Relaxed point defects in Cd2Al6Te11 (P1)

Each is one defect in a periodic cell, named by the atoms that it adds and removes. Nearby atoms may have rearranged, and its site needn't be the most stable one. Unless it was free, the lattice is the bulk crystal's, which may come from another functional.

One Te vacancy (Al18Cd6Te32, charge +2), relaxed in r2SCAN+rVV10:
56
Lattice="9.9101 -5.5771 0.0221 2.178 11.1684 0.0132 0.713 3.7095 14.9123" pbc="T T T"
Te 6.372 -2.175 0.583
Te 11.088 3.418 0.599
Te 3.795 3.472 0.594
Cd 3.732 -1.713 1.386
Cd 8.329 3.948 1.355
Cd 1.165 3.819 1.473
Te 4.547 7.052 1.925
Te 9.761 -4.189 1.985
Te 7.174 1.443 1.954
Al 7.349 -3.396 2.7
Al 4.77 2.207 2.689
Al 2.162 7.779 2.755
Te 3.624 0.015 3.593
Te 8.357 5.595 3.624
Te 10.921 0.018 3.652
Al 5.815 6.104 4.043
Al 8.385 0.517 4.091
Al 3.272 11.663 4.106
Te 4.452 3.945 4.638
Te 7.035 -1.663 4.654
Te 1.888 9.522 4.715
Te 1.19 2.229 6.082
Te 8.48 2.239 6.085
Te 5.915 7.797 6.073
Cd 5.79 2.716 6.775
Cd 10.572 8.264 6.779
Cd 3.259 8.332 6.88
Te 4.583 0.215 7.381
Te 1.991 5.845 7.393
Te 9.342 5.791 7.447
Al 9.478 0.969 8.144
Al 6.921 6.538 8.139
Al 4.368 12.125 8.148
Te 8.39 -1.248 9.06
Te 5.747 4.382 9.071
Te 3.22 10.013 9.214
Al 3.25 5.04 9.512
Al 8.036 10.451 9.457
Al 10.569 4.915 9.573
Te 2.014 2.727 10.173
Te 9.3 2.677 10.194
Te 6.699 8.28 10.154
Te 6.028 1.006 11.467
Te 3.234 6.746 11.548
Te 10.517 6.707 11.571
Al 3.812 2.155 11.947
Al 10.565 1.407 12.166
Al 7.92 7.116 12.209
Te 9.552 -0.831 12.889
Te 6.924 4.845 12.884
Al 7.152 -0.264 13.595
Al 4.512 5.453 13.551
Al 11.03 5.415 13.779
Te 3.085 3.274 14.114
Te 7.699 8.922 14.105
Te 10.324 3.049 14.214

One Te vacancy (Al18Cd6Te32, charge -2), loosely relaxed in r2SCAN+rVV10:
56
Lattice="9.9101 -5.5771 0.0221 2.178 11.1684 0.0132 0.713 3.7095 14.9123" pbc="T T T"
Te 6.317 -2.122 0.541
Te 11.105 3.463 0.588
Te 3.827 3.473 0.669
Cd 3.571 -1.593 1.125
Cd 8.404 3.926 1.245
Cd 1.134 3.903 1.367
Te 4.573 7.08 1.931
Te 7.193 1.47 2.037
Te 9.787 -4.127 2.054
Al 7.333 -3.365 2.635
Al 4.755 2.184 2.745
Al 2.156 7.801 2.677
Te 3.588 -0.036 3.531
Te 8.348 5.607 3.542
Te 10.979 0.019 3.675
Al 5.81 6.087 4.038
Al 8.44 0.502 4.144
Al 3.275 11.676 4.222
Te 7.085 -1.69 4.669
Te 4.517 3.899 4.722
Te 1.914 9.462 4.698
Te 5.853 7.747 6.079
Te 8.534 2.132 6.209
Te 1.265 2.062 6.319
Cd 10.654 8.23 6.82
Cd 5.805 2.615 6.927
Cd 3.13 8.063 6.887
Te 4.588 0.097 7.355
Te 9.311 5.777 7.431
Te 2.056 5.561 7.772
Al 6.881 6.486 8.156
Al 9.571 0.872 8.29
Al 4.531 12.129 8.683
Te 8.381 -1.306 9.125
Te 5.75 4.361 9.133
Te 3.137 9.835 9.062
Al 5.86 -0.68 9.484
Al 10.576 4.879 9.554
Al 3.176 4.555 10.109
Te 6.716 8.256 10.144
Te 9.291 2.662 10.263
Al 2.968 2.037 11.145
Te 5.69 1.164 11.332
Te 10.545 6.711 11.488
Te 3.302 6.818 11.615
Al 7.993 7.102 12.187
Al 10.658 1.546 12.287
Te 4.421 10.952 12.592
Te 9.471 -0.66 12.911
Te 6.938 4.906 12.95
Al 6.99 -0.06 13.373
Al 11.934 5.483 13.447
Al 4.48 5.454 13.59
Te 3.068 3.321 13.846
Te 7.773 8.958 14.04
Te 10.482 3.388 14.161

One Te vacancy (Al18Cd6Te32, charge +1, atomic moments summing to 0.4 μB), loosely relaxed in r2SCAN+rVV10:
56
Lattice="9.9101 -5.5771 0.0221 2.178 11.1684 0.0132 0.713 3.7095 14.9123" pbc="T T T"
Te 6.359 -2.217 0.581
Te 11.086 3.403 0.593
Te 3.779 3.495 0.619
Cd 3.71 -1.669 1.332
Cd 8.323 3.93 1.343
Cd 1.14 3.807 1.469
Te 4.555 7.069 1.938
Te 9.754 -4.21 1.974
Te 7.152 1.434 1.962
Al 4.746 2.21 2.703
Al 2.159 7.761 2.748
Al 9.522 7.753 2.705
Te 3.628 0.005 3.596
Te 8.35 5.574 3.621
Te 10.914 0.002 3.655
Al 5.81 6.1 4.048
Al 8.378 0.505 4.091
Al 3.274 11.655 4.097
Te 7.038 -1.681 4.65
Te 4.458 3.94 4.666
Te 1.893 9.507 4.704
Te 1.194 2.211 6.068
Te 8.477 2.208 6.097
Te 5.91 7.804 6.062
Cd 5.794 2.699 6.808
Cd 10.589 8.26 6.785
Cd 3.248 8.324 6.891
Te 4.583 0.203 7.391
Te 2.016 5.841 7.428
Te 9.353 5.781 7.436
Al 6.93 6.537 8.121
Al 9.496 0.942 8.156
Al 4.382 12.174 8.185
Te 8.385 -1.263 9.062
Te 5.745 4.395 9.076
Te 3.231 10.022 9.198
Al 8.034 10.472 9.498
Al 3.21 4.937 9.578
Al 10.583 4.885 9.558
Te 6.695 8.264 10.141
Te 2.012 2.666 10.217
Te 9.287 2.671 10.188
Te 6.004 0.971 11.486
Te 3.218 6.736 11.56
Te 10.487 6.675 11.562
Al 4.266 2.93 11.744
Al 10.552 1.381 12.151
Al 7.883 7.07 12.197
Te 9.562 -0.852 12.914
Te 6.841 4.832 12.944
Al 7.139 -0.268 13.539
Al 4.399 5.416 13.62
Al 11.036 5.399 13.768
Te 3.057 3.219 14.088
Te 7.713 8.888 14.089
Te 10.303 3.041 14.202

One Te vacancy (Al18Cd6Te32, charge -1, atomic moments summing to 0.4 μB), relaxed in r2SCAN+rVV10:
56
Lattice="9.9101 -5.5771 0.0221 2.178 11.1684 0.0132 0.713 3.7095 14.9123" pbc="T T T"
Te 6.323 -2.11 0.545
Te 3.817 3.447 0.628
Te 11.123 3.471 0.591
Cd 3.573 -1.645 1.101
Cd 8.414 3.923 1.259
Cd 1.143 3.911 1.377
Te 4.563 7.059 1.931
Te 7.205 1.463 2.023
Te 9.775 -4.104 2.08
Al 7.313 -3.355 2.657
Al 4.764 2.176 2.716
Al 2.158 7.806 2.686
Te 3.575 -0.042 3.494
Te 8.346 5.607 3.552
Te 10.979 0.026 3.678
Al 5.811 6.089 4.042
Al 8.439 0.503 4.137
Al 3.276 11.674 4.22
Te 7.06 -1.67 4.681
Te 4.504 3.896 4.694
Te 1.903 9.475 4.708
Te 5.86 7.759 6.088
Te 8.536 2.143 6.197
Te 1.243 2.115 6.31
Cd 10.609 8.235 6.823
Cd 5.818 2.645 6.883
Cd 3.151 8.121 6.89
Te 4.536 0.166 7.424
Te 9.3 5.773 7.443
Te 2.05 5.585 7.713
Al 6.875 6.504 8.167
Al 9.555 0.877 8.277
Al 4.448 12.158 8.606
Te 8.372 -1.298 9.128
Te 5.77 4.34 9.133
Te 3.135 9.878 9.106
Al 8.032 10.485 9.528
Al 10.552 4.901 9.581
Al 3.203 4.532 9.96
Te 6.712 8.258 10.167
Te 9.303 2.653 10.26
Te 5.741 1.16 11.371
Al 3.066 1.988 11.351
Te 3.274 6.725 11.542
Te 10.56 6.736 11.504
Al 8.004 7.105 12.205
Al 10.648 1.52 12.284
Te 4.437 10.884 12.597
Te 9.473 -0.682 12.923
Te 6.963 4.886 12.932
Al 7.005 -0.09 13.424
Al 4.513 5.448 13.535
Al 11.935 5.489 13.458
Te 3.056 3.323 13.815
Te 10.51 3.373 14.146
Te 7.762 8.947 14.064

One Al vacancy (Al17Cd6Te33, charge -3), relaxed in r2SCAN+rVV10:
56
Lattice="9.9101 -5.5771 0.0221 2.178 11.1684 0.0132 0.713 3.7095 14.9123" pbc="T T T"
Te 6.363 -2.163 0.574
Te 3.758 3.408 0.585
Te 11.101 3.402 0.604
Cd 3.682 -1.691 1.306
Cd 1.069 3.925 1.285
Cd 8.436 3.954 1.307
Te 9.756 -4.125 1.973
Te 7.188 1.475 1.989
Te 4.587 7.036 1.98
Al 7.335 -3.379 2.689
Al 4.763 2.208 2.687
Al 2.165 7.802 2.699
Te 3.601 0.016 3.573
Te 10.945 0.013 3.608
Te 8.37 5.601 3.618
Al 8.414 0.525 4.121
Al 5.843 6.128 4.109
Al 3.24 11.69 4.104
Te 7.084 -1.666 4.665
Te 4.509 3.928 4.67
Te 1.916 9.503 4.678
Te 1.166 2.207 6.085
Te 8.544 2.195 6.136
Te 5.859 7.827 6.09
Cd 5.87 2.746 6.87
Cd 10.483 8.09 6.858
Cd 3.209 8.356 6.982
Te 4.646 0.257 7.415
Te 1.988 5.79 7.423
Te 9.332 5.739 7.61
Al 7.028 6.601 8.127
Al 4.346 11.999 8.155
Al 9.5 0.968 8.312
Te 8.336 -1.26 9.055
Te 5.78 4.458 9.098
Te 3.065 10.059 9.098
Al 3.248 4.931 9.545
Al 8.014 10.489 9.571
Te 2.013 2.654 10.138
Te 9.432 2.758 10.139
Te 6.709 8.285 10.218
Te 5.826 1.132 11.514
Te 10.535 6.642 11.466
Te 3.179 6.685 11.531
Al 10.462 1.494 12.13
Al 8.127 7.1 12.21
Al 5.429 12.63 12.192
Te 9.505 -0.768 12.918
Te 6.946 4.89 12.903
Te 4.312 10.452 12.925
Al 11.737 5.474 13.414
Al 7.078 -0.209 13.495
Al 4.51 5.405 13.47
Te 3.069 3.287 14.08
Te 10.388 3.295 14.09
Te 7.747 8.909 14.124

One Al vacancy (Al17Cd6Te33, charge -2, atomic moments summing to 0.6 μB), relaxed in r2SCAN+rVV10:
56
Lattice="9.9101 -5.5771 0.0221 2.178 11.1684 0.0132 0.713 3.7095 14.9123" pbc="T T T"
Te 6.376 -2.163 0.593
Te 3.745 3.398 0.586
Te 11.111 3.382 0.585
Cd 3.696 -1.694 1.318
Cd 1.058 3.914 1.279
Cd 8.447 3.949 1.323
Te 9.753 -4.143 1.971
Te 7.191 1.476 1.979
Te 4.596 7.027 1.975
Al 7.344 -3.387 2.703
Al 4.767 2.205 2.688
Al 2.171 7.783 2.692
Te 3.617 0.009 3.584
Te 10.946 -0.002 3.604
Te 8.387 5.589 3.655
Al 8.421 0.527 4.104
Al 5.848 6.112 4.113
Al 3.257 11.683 4.093
Te 7.074 -1.655 4.664
Te 4.51 3.922 4.677
Te 1.951 9.486 4.688
Te 1.192 2.247 6.049
Te 8.544 2.178 6.137
Te 5.917 7.78 6.144
Cd 10.536 8.179 6.828
Cd 5.866 2.721 6.866
Cd 3.266 8.354 7.011
Te 4.613 0.232 7.445
Te 2.033 5.804 7.421
Te 9.428 5.741 7.514
Al 4.337 12.084 8.148
Al 7.082 6.564 8.202
Al 9.526 0.958 8.298
Te 2.782 10.226 9
Te 8.358 -1.26 9.071
Te 5.83 4.416 9.121
Al 3.295 4.947 9.542
Al 8.031 10.492 9.586
Te 2.022 2.697 10.142
Te 9.42 2.73 10.142
Te 6.701 8.29 10.22
Te 5.835 1.125 11.529
Te 3.182 6.677 11.539
Te 10.461 6.701 11.489
Al 10.464 1.472 12.133
Al 5.435 12.645 12.179
Al 8.058 7.118 12.282
Te 4.245 10.43 12.712
Te 9.497 -0.787 12.916
Te 6.928 4.877 12.917
Al 11.696 5.453 13.387
Al 7.079 -0.213 13.52
Al 4.491 5.381 13.49
Te 3.047 3.26 14.096
Te 10.368 3.279 14.081
Te 7.707 8.941 14.178

One interstitial Te atom (Al18Cd6Te34, charge -2), loosely relaxed in r2SCAN+rVV10:
58
Lattice="9.9101 -5.5771 0.0221 2.178 11.1684 0.0132 0.713 3.7095 14.9123" pbc="T T T"
Te 11.145 3.238 0.255
Te 6.414 -2.112 0.674
Te 3.739 3.407 0.722
Cd 0.975 3.735 1.266
Cd 8.654 3.845 1.328
Cd 3.712 -1.655 1.465
Te 4.772 6.975 2.006
Te 7.174 1.504 2.06
Te 9.799 -4.258 2.189
Al 2.224 7.595 2.284
Al 7.416 -3.385 2.749
Al 4.742 2.189 2.825
Te 10.971 -0.042 3.473
Te 8.472 5.566 3.624
Te 3.568 0.026 3.746
Al 8.482 0.512 4.1
Al 5.974 6.107 4.145
Te 1.855 9.241 4.188
Al 3.205 11.613 4.566
Te 7.098 -1.635 4.717
Te 4.573 3.986 4.762
Te 1.304 2.797 5.916
Te 8.627 2.244 6.12
Te 5.989 7.84 6.117
Cd 3.214 7.976 6.333
Cd 8.53 -2.844 6.854
Cd 5.973 2.794 6.887
Te 2.919 10.632 7.125
Te 4.693 0.357 7.492
Te 9.255 5.923 7.542
Te 1.969 5.895 7.692
Al 2.285 1.337 7.937
Al 9.432 1.038 8.296
Al 6.874 6.688 8.298
Te 8.312 -1.171 9.157
Te 5.763 4.467 9.168
Al 5.798 -0.576 9.668
Al 3.237 4.905 9.749
Al 10.341 5.045 9.78
Te 1.984 2.611 10.263
Te 9.097 2.704 10.294
Te 6.508 8.45 10.268
Te 2.804 10.08 10.457
Te 10.194 6.92 11.614
Te 5.844 1.176 11.65
Te 3.187 6.658 11.691
Al 10.49 1.493 12.257
Al 7.752 7.254 12.367
Al 5.48 12.621 12.365
Te 9.508 -0.763 12.988
Te 6.868 4.931 12.995
Al 11.965 5.232 12.97
Te 4.659 10.46 13.394
Al 7.093 -0.178 13.633
Al 4.448 5.374 13.67
Te 10.433 3.339 14.072
Te 3.03 3.274 14.237
Te 7.79 8.951 14.349

One interstitial Te atom (Al18Cd6Te34, charge -1, atomic moments summing to 0.5 μB), loosely relaxed in r2SCAN+rVV10:
58
Lattice="9.9101 -5.5771 0.0221 2.178 11.1684 0.0132 0.713 3.7095 14.9123" pbc="T T T"
Te 11.128 3.407 0.438
Te 6.408 -2.094 0.589
Te 3.782 3.441 0.648
Cd 3.724 -1.665 1.341
Cd 1.076 3.909 1.302
Cd 8.554 3.91 1.362
Te 9.757 -4.136 1.911
Te 7.198 1.499 2.011
Te 4.709 7.041 2.072
Al 2.204 7.763 2.477
Al 7.374 -3.347 2.684
Al 4.777 2.219 2.744
Te 3.613 0.024 3.62
Te 10.981 0.052 3.573
Te 8.47 5.612 3.641
Al 1.064 0.527 4.036
Al 8.456 0.559 4.108
Al 5.951 6.088 4.165
Te 1.912 9.439 4.439
Te 7.09 -1.619 4.663
Te 4.534 3.956 4.723
Te 1.172 2.398 5.904
Te 8.562 2.272 6.127
Te 5.99 7.841 6.118
Cd 3.249 7.856 6.399
Cd 10.563 8.26 6.839
Cd 5.874 2.746 6.885
Te 4.609 0.27 7.436
Te 1.926 5.677 7.523
Te 9.207 5.904 7.636
Te 2.699 10.226 7.813
Al 2.163 1.052 7.995
Al 9.469 1.017 8.241
Al 6.825 6.666 8.318
Te 8.299 -1.174 9.096
Te 5.737 4.422 9.157
Al 7.956 10.553 9.624
Al 3.196 4.837 9.662
Al 10.624 5.057 9.765
Te 1.956 2.555 10.218
Te 9.312 2.739 10.23
Te 6.509 8.43 10.287
Te 3.074 10.186 10.913
Te 5.845 1.17 11.563
Te 3.207 6.627 11.585
Te 10.281 6.932 11.633
Al 10.565 1.533 12.258
Al 7.812 7.234 12.336
Al 5.488 12.64 12.322
Te 9.527 -0.727 12.883
Te 6.912 4.918 12.96
Al 11.889 5.402 13.278
Al 7.116 -0.163 13.548
Al 4.488 5.397 13.589
Te 4.663 10.543 13.569
Te 10.415 3.367 14.114
Te 3.039 3.319 14.166
Te 7.804 8.98 14.292

One interstitial Cd atom (Al18Cd7Te33, charge +2), relaxed in r2SCAN+rVV10:
58
Lattice="9.9101 -5.5771 0.0221 2.178 11.1684 0.0132 0.713 3.7095 14.9123" pbc="T T T"
Te 6.381 -2.176 0.539
Te 3.786 3.42 0.575
Te 10.873 3.193 0.652
Cd 1.177 4.094 1.258
Cd 8.188 3.911 1.364
Cd 5.916 9.386 1.456
Te 7.098 1.395 1.937
Te 4.55 7 1.947
Te 9.756 -3.876 2.211
Al 4.716 2.183 2.701
Al 9.365 7.795 2.732
Al 2.191 7.762 2.78
Te 3.598 -0.02 3.609
Te 10.906 0.011 3.645
Te 8.31 5.57 3.612
Al 8.354 0.515 4.071
Al 5.767 6.073 4.094
Al 3.286 11.621 4.187
Te 6.971 -1.641 4.67
Te 4.404 3.91 4.656
Te 11.731 3.949 4.693
Te 1.134 2.22 6.105
Te 8.443 2.227 6.064
Te 5.872 7.797 6.073
Cd 5.752 2.684 6.805
Cd 10.503 8.225 6.778
Cd 3.189 8.262 6.818
Te 4.512 0.205 7.404
Te 1.959 5.778 7.402
Te 9.27 5.764 7.394
Al 9.452 0.955 8.121
Al 6.87 6.529 8.143
Al 4.297 12.114 8.183
Te 8.275 -1.216 8.999
Te 5.734 4.359 9.082
Te 3.147 9.941 9.092
Al 3.216 4.912 9.524
Al 10.53 4.917 9.516
Al 7.944 10.489 9.522
Te 1.909 2.685 10.181
Te 9.254 2.672 10.159
Te 6.677 8.249 10.165
Te 5.769 1.118 11.468
Te 3.214 6.7 11.494
Te 10.53 6.713 11.475
Al 5.383 12.583 12.127
Al 10.596 1.545 12.161
Al 7.975 7.053 12.166
Te 9.359 -0.732 12.597
Te 6.932 4.823 12.858
Te 4.328 10.398 12.923
Al 11.778 5.342 13.386
Al 4.539 5.474 13.465
Al 9.12 10.971 13.497
Te 3.29 3.213 14.081
Te 10.294 3.284 14.085
Te 7.724 8.858 14.068
Cd 10.545 -1.793 14.862

One interstitial Al atom (Al19Cd6Te33, charge +3), relaxed in r2SCAN+rVV10:
58
Lattice="9.9101 -5.5771 0.0221 2.178 11.1684 0.0132 0.713 3.7095 14.9123" pbc="T T T"
Te 6.417 -2.147 0.639
Te 3.659 3.324 0.643
Te 11.188 3.427 0.592
Cd 3.813 -1.469 1.287
Cd 0.91 3.932 1.413
Cd 8.563 3.81 1.554
Te 9.767 -4.177 1.979
Te 7.211 1.422 1.996
Te 4.695 7.197 2.124
Al 2.099 7.769 2.724
Al 7.387 -3.376 2.759
Al 4.875 2.22 2.837
Te 3.643 0.046 3.627
Te 10.965 -0.006 3.68
Te 8.466 5.58 3.693
Al 1.095 0.523 4.102
Al 8.415 0.502 4.168
Al 5.964 6.015 4.229
Te 7.049 -1.661 4.714
Te 4.468 3.953 4.735
Te 1.963 9.483 4.69
Te 1.176 2.214 6.106
Te 8.521 2.232 6.134
Te 5.948 7.81 6.134
Cd 5.836 2.669 6.888
Cd 3.24 8.208 6.865
Cd 10.569 8.273 6.877
Te 4.59 0.19 7.446
Te 1.989 5.751 7.436
Te 9.342 5.788 7.481
Al 9.5 0.948 8.204
Al 6.935 6.523 8.204
Al 4.358 12.108 8.178
Te 8.372 -1.227 9.144
Te 5.776 4.367 9.146
Te 3.189 9.95 9.105
Al 3.246 4.899 9.554
Al 10.575 4.901 9.595
Al 8.032 10.491 9.575
Te 1.969 2.643 10.217
Te 9.295 2.664 10.23
Te 6.725 8.26 10.233
Te 5.846 1.126 11.534
Te 3.215 6.718 11.495
Te 10.588 6.703 11.57
Al 10.566 1.438 12.226
Al 3.347 1.568 12.214
Al 7.998 6.982 12.165
Te 4.326 10.388 12.79
Te 9.514 -0.794 12.934
Te 6.954 4.811 12.992
Al 4.5 5.371 13.376
Al 7.14 -0.072 13.526
Al 11.722 5.359 13.587
Te 3.006 3.326 14.124
Te 10.333 3.251 14.132
Te 8.001 8.823 14.187
Al 5.497 9.347 14.9

One interstitial Al atom (Al19Cd6Te33, charge +2, atomic moments summing to 0.4 μB), loosely relaxed in r2SCAN+rVV10:
58
Lattice="9.9101 -5.5771 0.0221 2.178 11.1684 0.0132 0.713 3.7095 14.9123" pbc="T T T"
Te 6.403 -2.152 0.639
Te 11.154 3.424 0.592
Te 3.714 3.138 0.785
Cd 3.787 -1.499 1.308
Cd 1.014 3.906 1.413
Cd 8.487 3.807 1.495
Te 9.783 -4.167 1.98
Te 7.211 1.379 2.028
Te 4.707 7.176 2.146
Al 7.385 -3.395 2.742
Al 2.134 7.768 2.705
Al 4.842 2.047 2.91
Te 3.62 -0.12 3.741
Te 1.083 5.572 3.65
Te 8.435 5.573 3.659
Al 3.269 11.669 4.113
Al 8.448 0.481 4.166
Al 5.936 6.015 4.219
Te 7.074 -1.678 4.704
Te 4.485 3.909 4.72
Te 1.91 9.487 4.659
Te 1.179 2.218 6.088
Te 8.515 2.214 6.139
Te 5.951 7.784 6.155
Cd 3.243 8.259 6.816
Cd 5.832 2.68 6.892
Cd 10.581 8.256 6.874
Te 2.015 5.805 7.419
Te 4.59 0.201 7.463
Te 9.339 5.786 7.484
Al 9.522 0.961 8.21
Al 6.938 6.521 8.23
Al 4.358 12.141 8.178
Te 8.375 -1.219 9.121
Te 3.189 9.967 9.072
Te 5.785 4.364 9.157
Al 3.266 4.971 9.541
Al 5.862 -0.661 9.572
Al 10.583 4.916 9.599
Te 9.323 2.673 10.245
Te 1.966 2.75 10.15
Te 6.745 8.271 10.241
Te 5.865 1.137 11.533
Te 3.248 6.724 11.553
Te 10.57 6.722 11.575
Al 3.343 1.65 12.115
Al 7.99 7.022 12.217
Al 10.595 1.466 12.257
Te 4.348 10.56 12.61
Te 9.51 -0.766 12.934
Te 6.967 4.816 12.988
Al 7.113 -0.101 13.538
Al 4.516 5.354 13.464
Al 11.801 5.387 13.546
Te 3.017 3.307 14.112
Te 10.416 3.28 14.158
Te 7.863 8.873 14.208
Al 5.235 9.325 14.836

Te in place of one Cd atom (Al18Cd5Te34, charge +2), relaxed in r2SCAN+rVV10:
57
Lattice="9.9101 -5.5771 0.0221 2.178 11.1684 0.0132 0.713 3.7095 14.9123" pbc="T T T"
Te 6.39 -2.153 0.506
Te 3.801 3.437 0.577
Te 11.112 3.401 0.602
Cd 3.664 -1.71 1.228
Cd 1.15 3.914 1.352
Cd 8.475 3.96 1.377
Te 7.223 1.484 1.927
Te 9.731 -4.084 1.983
Te 4.6 7.029 1.97
Al 7.295 -3.368 2.657
Al 4.8 2.207 2.663
Al 2.199 7.803 2.705
Te 3.663 -0.018 3.519
Te 10.973 0.024 3.646
Te 8.386 5.628 3.659
Al 1.133 0.469 4.007
Al 8.471 0.631 4.054
Al 5.844 6.122 4.087
Te 6.936 -1.483 4.544
Te 4.525 3.918 4.655
Te 1.882 9.544 4.673
Te 1.45 2.223 6.012
Te 5.922 7.814 6.114
Te 8.507 2.181 6.187
Te 10.639 8.111 6.469
Cd 5.804 2.721 6.85
Cd 3.223 8.294 6.801
Te 2.025 5.785 7.435
Te 4.668 0.178 7.454
Te 9.239 5.694 7.528
Al 6.851 6.588 8.23
Al 4.429 12.087 8.207
Al 9.576 0.978 8.251
Te 5.771 4.381 9.136
Te 3.197 9.959 9.093
Te 8.461 -1.218 9.429
Al 3.252 4.924 9.578
Al 10.61 4.97 9.64
Al 7.978 10.537 9.691
Te 1.975 2.665 10.159
Te 9.28 2.747 10.205
Te 6.724 8.277 10.269
Te 3.24 6.706 11.528
Te 5.709 1.21 11.559
Te 10.543 6.672 11.635
Al 10.617 1.567 12.155
Te 9.273 -0.749 12.337
Al 7.975 7.027 12.293
Al 5.321 12.666 12.288
Te 6.909 4.792 12.925
Te 4.345 10.386 12.903
Al 4.484 5.378 13.54
Al 9.091 10.98 13.484
Al 11.831 5.32 13.584
Te 2.921 3.349 14.125
Te 10.331 3.221 14.156
Te 7.76 8.862 14.162

Cd in place of one Te atom (Al18Cd7Te32, charge -2), relaxed in r2SCAN+rVV10:
57
Lattice="9.9101 -5.5771 0.0221 2.178 11.1684 0.0132 0.713 3.7095 14.9123" pbc="T T T"
Te 6.402 -2.205 0.539
Te 3.815 3.439 0.632
Te 11.116 3.385 0.553
Cd 1.103 3.885 1.269
Cd 3.766 -1.632 1.377
Cd 8.47 3.883 1.362
Te 9.737 -4.167 1.819
Te 7.15 1.458 1.969
Te 4.668 7.063 2.009
Al 7.373 -3.392 2.65
Al 2.203 7.751 2.629
Al 4.742 2.203 2.739
Te 10.931 0.002 3.573
Te 8.383 5.604 3.608
Te 3.624 0.015 3.672
Al 1.051 0.509 3.934
Al 8.401 0.526 4.078
Al 5.855 6.114 4.134
Te 7.046 -1.661 4.613
Te 1.885 9.502 4.554
Te 4.481 3.949 4.695
Te 1.09 2.159 5.93
Te 8.394 2.227 6.093
Te 5.929 7.82 6.129
Cd 3.174 8.251 6.72
Cd 10.555 8.274 6.794
Cd 5.693 2.694 6.938
Te 1.962 5.829 7.392
Te 4.419 0.257 7.529
Te 9.301 5.8 7.46
Al 9.492 0.99 8.135
Al 6.881 6.519 8.216
Al 4.075 12.272 8.282
Te 8.3 -1.177 9.03
Te 3.157 9.867 9.005
Te 5.601 4.458 9.127
Al 10.588 4.857 9.54
Al 5.774 -0.585 9.583
Al 2.976 4.999 9.736
Te 9.251 2.669 10.207
Te 6.783 8.267 10.225
Cd 2.024 2.699 10.263
Te 10.676 6.651 11.499
Te 5.721 1.092 11.607
Te 3.303 6.937 11.601
Al 10.646 1.527 12.222
Al 8.105 7.058 12.21
Al 5.198 12.626 12.277
Te 9.614 -0.765 12.753
Te 6.943 4.872 12.88
Te 4.415 10.311 13.174
Al 7.177 -0.2 13.418
Al 11.872 5.298 13.524
Al 4.497 5.44 13.511
Te 10.291 3.299 14.137
Te 7.924 8.863 14.104
Te 3.12 3.337 14.229

Cd in place of one Te atom (Al18Cd7Te32, charge -4), loosely relaxed in r2SCAN+rVV10:
57
Lattice="9.9101 -5.5771 0.0221 2.178 11.1684 0.0132 0.713 3.7095 14.9123" pbc="T T T"
Te 11.074 3.382 0.536
Te 6.343 -2.185 0.57
Te 3.732 3.386 0.551
Cd 3.666 -1.644 1.214
Cd 1.041 3.808 1.304
Cd 8.432 3.911 1.375
Te 9.658 -4.231 1.756
Te 4.626 7.039 1.94
Te 7.153 1.47 1.957
Al 2.19 7.779 2.622
Al 7.382 -3.295 2.724
Al 4.721 2.183 2.674
Te 3.612 -0.04 3.519
Te 10.909 0.039 3.501
Te 8.397 5.642 3.601
Al 1.054 0.551 3.9
Al 8.356 0.464 4.088
Al 5.866 6.132 4.083
Te 4.513 3.948 4.63
Te 1.962 9.493 4.58
Te 7.172 -1.715 4.748
Te 1.07 2.404 5.56
Te 8.492 2.276 6.021
Te 5.947 7.848 6.077
Cd 3.202 8.219 6.829
Cd 5.799 2.684 6.865
Te 1.956 5.766 7.374
Te 9.583 6.037 7.492
Te 4.384 0.37 7.577
Al 9.469 0.929 8.075
Al 7.098 6.595 8.129
Cd 2.672 12.711 8.116
Te 8.224 -1.229 8.735
Te 5.749 4.549 8.979
Te 3.125 9.879 9.048
Al 2.834 2.058 9.315
Al 5.86 -0.529 9.514
Al 10.546 4.737 9.507
Al 2.989 4.616 9.591
Te 9.181 2.579 10.171
Te 6.781 8.332 10.151
Cd 0.7 3.253 10.596
Te 3.239 6.726 11.434
Te 10.504 6.535 11.542
Te 5.716 1.085 11.591
Al 5.095 12.711 11.841
Al 10.62 1.473 12.141
Al 7.96 7.075 12.174
Te 9.476 -0.725 12.903
Te 6.86 4.864 12.852
Te 4.345 10.431 12.951
Al 4.398 5.389 13.427
Al 7.024 -0.169 13.469
Al 11.821 5.292 13.519
Te 3.029 3.239 13.973
Te 10.316 3.225 14.089
Te 7.827 8.848 14.111

Cd in place of one Te atom (Al18Cd7Te32, charge +1, atomic moments summing to 0.4 μB), relaxed in r2SCAN+rVV10:
57
Lattice="9.9101 -5.5771 0.0221 2.178 11.1684 0.0132 0.713 3.7095 14.9123" pbc="T T T"
Te 3.714 3.479 0.531
Te 6.345 -2.165 0.551
Te 11.036 3.417 0.557
Cd 3.706 -1.571 1.324
Cd 8.328 3.938 1.282
Cd 1.032 3.862 1.351
Te 7.125 1.475 1.932
Te 4.519 7.154 1.902
Te 9.732 -4.179 1.974
Al 7.327 -3.373 2.666
Al 4.731 2.268 2.656
Al 2.082 7.842 2.697
Te 10.905 0.037 3.599
Te 3.612 0.075 3.592
Te 8.337 5.601 3.561
Al 5.816 6.114 4.009
Al 8.371 0.543 4.062
Al 3.248 11.689 4.102
Te 7.028 -1.645 4.63
Te 4.433 3.984 4.622
Te 1.886 9.528 4.713
Te 5.902 7.819 6.036
Te 1.172 2.221 6.099
Te 8.475 2.231 6.085
Cd 5.777 2.73 6.78
Cd 10.552 8.291 6.788
Cd 3.233 8.279 6.875
Te 4.585 0.22 7.401
Te 2.007 5.784 7.432
Te 9.348 5.799 7.443
Al 6.92 6.558 8.114
Al 9.495 0.96 8.151
Al 4.365 12.138 8.19
Te 8.386 -1.232 9.076
Te 5.765 4.404 9.069
Te 3.219 9.984 9.175
Al 5.872 -0.648 9.51
Al 3.243 4.928 9.579
Al 10.581 4.937 9.595
Te 2.024 2.636 10.247
Te 9.325 2.668 10.187
Te 6.776 8.272 10.165
Te 5.944 1.173 11.445
Te 3.214 6.741 11.528
Te 10.64 6.639 11.62
Al 10.552 1.431 12.235
Al 3.439 1.482 12.236
Al 8.04 7.059 12.197
Te 9.514 -0.82 12.888
Te 6.935 4.854 12.879
Al 7.105 -0.165 13.46
Al 4.505 5.422 13.481
Al 11.813 5.202 13.638
Cd 4.659 10.439 13.606
Te 7.684 8.965 14.019
Te 3.046 3.322 14.087
Te 10.242 3.196 14.163
